Relaxed surfaces of NdTmO2Te (I4mm)

Miller indices refer to the conventional cell with roughly a = 4.0 Å, c = 12.6 Å. A slab's termination, or an adsorbate's site, needn't be the most stable one. Unless it was free, the lattice is the bulk crystal's, which may come from another functional.

A (001) slab (4 Nd, 8 O, 4 Te and 4 Tm atoms), relaxed in r2SCAN with the first 6 atoms held:
20
Lattice="5.5928 0 0 0 5.5928 0 0 0 28.1419" pbc="T T F"
Nd 0 0 12.054
Nd 2.796 2.796 12.054
Te 2.796 0 14.071
Te 0 2.796 14.071
Tm 0 0 16.144
Tm 2.796 2.796 16.144
Te 0 0 7.977
Tm 2.796 0 9.828
Tm 0 2.796 9.828
O 1.421 1.421 10.837
O 4.172 1.421 10.837
O 1.421 4.172 10.837
O 4.172 4.172 10.837
O 1.376 1.376 17.153
O 4.217 1.376 17.153
O 1.376 4.217 17.153
O 4.217 4.217 17.153
Nd 2.796 0 18.365
Nd 0 2.796 18.365
Te 2.796 2.796 20.223

A (110) slab (12 Nd, 24 O, 12 Te and 12 Tm atoms), relaxed in r2SCAN:
60
Lattice="5.5928 0 0 0 12.6219 0 0 0 32.2983" pbc="T T F"
Te 2.796 1.916 7.383
Nd 0 12.529 7.915
Tm 0 3.8 8.244
O 1.348 4.941 9.188
O 4.245 4.941 9.188
O 1.304 11.399 9.174
O 4.288 11.399 9.174
Nd 2.796 12.538 10.436
Te 0 1.915 10.47
Nd 0 6.296 10.512
Te 2.796 8.341 10.533
Tm 2.796 4.168 10.564
Tm 0 10.423 10.612
O 1.383 5.111 11.968
O 4.21 5.111 11.968
O 1.397 11.426 11.964
O 4.195 11.426 11.964
Te 2.796 2.091 13.271
Nd 2.796 6.403 13.324
Tm 2.796 10.447 13.33
Nd 0 0.045 13.352
Tm 0 4.189 13.41
Te 0 8.383 13.356
O 1.4 11.436 14.746
O 4.193 11.436 14.746
O 1.401 5.16 14.766
O 4.192 5.16 14.766
Nd 2.796 0.085 16.127
Te 0 2.099 16.107
Tm 0 10.486 16.146
Tm 2.796 4.175 16.153
Nd 0 6.396 16.171
Te 2.796 8.41 16.191
O 1.396 11.471 17.532
O 4.197 11.471 17.532
O 1.397 5.125 17.552
O 4.196 5.125 17.552
Te 2.796 2.072 18.942
Nd 2.796 6.356 18.946
Tm 2.796 10.5 18.888
Nd 0 0.092 18.974
Tm 0 4.136 18.969
Te 0 8.402 19.028
O 1.399 5.115 20.335
O 4.194 5.115 20.335
O 1.414 11.422 20.331
O 4.179 11.422 20.331
Tm 2.796 4.112 21.687
Tm 0 10.479 21.734
Te 0 2.03 21.765
Te 2.796 8.226 21.828
Nd 2.796 12.607 21.787
Nd 0 6.227 21.863
O 1.492 5.088 23.124
O 4.101 5.088 23.124
O 1.448 11.252 23.11
O 4.145 11.252 23.11
Tm 2.796 10.111 24.054
Nd 2.796 6.218 24.384
Te 0 8.227 24.915

A (001) slab (2 Nd, 4 O, 2 Te and 2 Tm atoms), relaxed in r2SCAN with the first 4 atoms held:
10
Lattice="3.9547 0 0 0 3.9547 0 0 0 26.0686" pbc="T T F"
Te 0 0 11.998
Tm 1.977 1.977 14.071
O 1.977 0 15.04
O 0 1.977 15.04
Tm 0 0 7.891
O 1.977 0 8.74
O 0 1.977 8.74
Nd 1.977 1.977 10.072
Nd 0 0 16.36
Te 1.977 1.977 18.33

A (103) slab (5 Nd, 10 O, 5 Te and 5 Tm atoms), relaxed in r2SCAN with the first 7 atoms held:
25
Lattice="3.9547 0 0 -1.9773 8.6612 0 0 0 28.487" pbc="T T F"
O 1.977 0.99 12.082
O 1.977 8.297 13.523
Te 0 3.371 14.321
Tm 1.977 6.236 14.3
Nd 1.977 0.547 14.38
O 0 6.942 14.964
O 1.977 5.588 16.405
O 0.001 4.901 7.801
Te 1.978 0.171 8.526
Nd 1.979 5.852 8.492
Tm 0.001 2.875 8.651
O 1.978 3.641 9.231
O 0.001 2.369 10.731
Tm 0 0.274 11.362
Te 0 6.066 11.405
Nd 1.978 3.271 11.53
Tm 1.977 3.544 17.074
Te 0 0.631 17.257
Nd 0 6.499 17.284
O -0.001 4.196 17.784
O 1.977 2.909 19.23
Tm 1.976 0.913 19.939
Nd 0 3.819 20.026
Te 1.976 6.52 20.128
O -0.001 1.558 20.669

A (105) slab (12 Nd, 24 O, 12 Te and 12 Tm atoms), relaxed in r2SCAN with the first 22 atoms held:
60
Lattice="7.9094 0 0 -1.9773 11.7292 0 0 0 28.287" pbc="T T F"
Te 1.977 9.552 12.016
Te 5.932 9.552 12.016
O 1.977 2.793 12.452
O 5.932 2.793 12.452
Tm 1.977 0.605 12.699
Tm 5.932 0.605 12.699
O 0 1.126 13.516
O 3.955 1.126 13.516
Nd 0 3.466 13.507
Nd 3.955 3.466 13.507
Te 1.977 6.219 14.143
Te 5.932 6.219 14.143
O 0 11.189 14.58
O 3.955 11.189 14.58
Tm 0 9.001 14.827
Tm 3.955 9.001 14.827
Nd 0 0.133 15.635
Nd 3.955 0.133 15.635
O 1.977 9.522 15.644
O 5.932 9.522 15.644
Te 1.977 2.885 16.271
Te 5.932 2.885 16.271
Te 0.009 5.216 7.411
O 1.95 9.5 8.271
O 5.968 9.495 8.26
Tm 1.833 7.366 8.582
Tm 6.084 7.361 8.577
O 3.959 7.715 9.146
Nd 3.962 10.157 9.137
Nd 0 10.313 9.188
O 0.001 7.993 9.5
Te 3.958 1.307 9.799
Te -0.028 1.146 9.991
O 1.971 6.088 10.36
O 5.942 6.084 10.355
Tm 1.939 3.828 10.558
Tm 5.971 3.824 10.559
Nd 3.959 6.776 11.31
O 0.001 4.427 11.418
O 3.955 4.43 11.351
Nd -0.001 6.771 11.436
O 0 7.907 16.725
Tm 0 5.755 16.825
O 3.953 7.915 16.827
Tm 3.95 5.758 16.877
O 5.924 6.222 17.749
O 1.981 6.226 17.752
Nd 1.929 8.642 17.781
Nd 5.979 8.64 17.782
Te 0.007 11.348 18.369
Te 3.959 11.228 18.455
O -0.001 4.405 18.634
Tm 0.001 2.245 18.884
Tm 3.943 2.378 18.904
O 3.949 4.581 18.86
Nd 1.865 5.063 19.71
Nd 6.036 5.054 19.705
O 1.95 2.785 19.784
O 5.949 2.775 19.77
Te -0.009 7.496 20.641
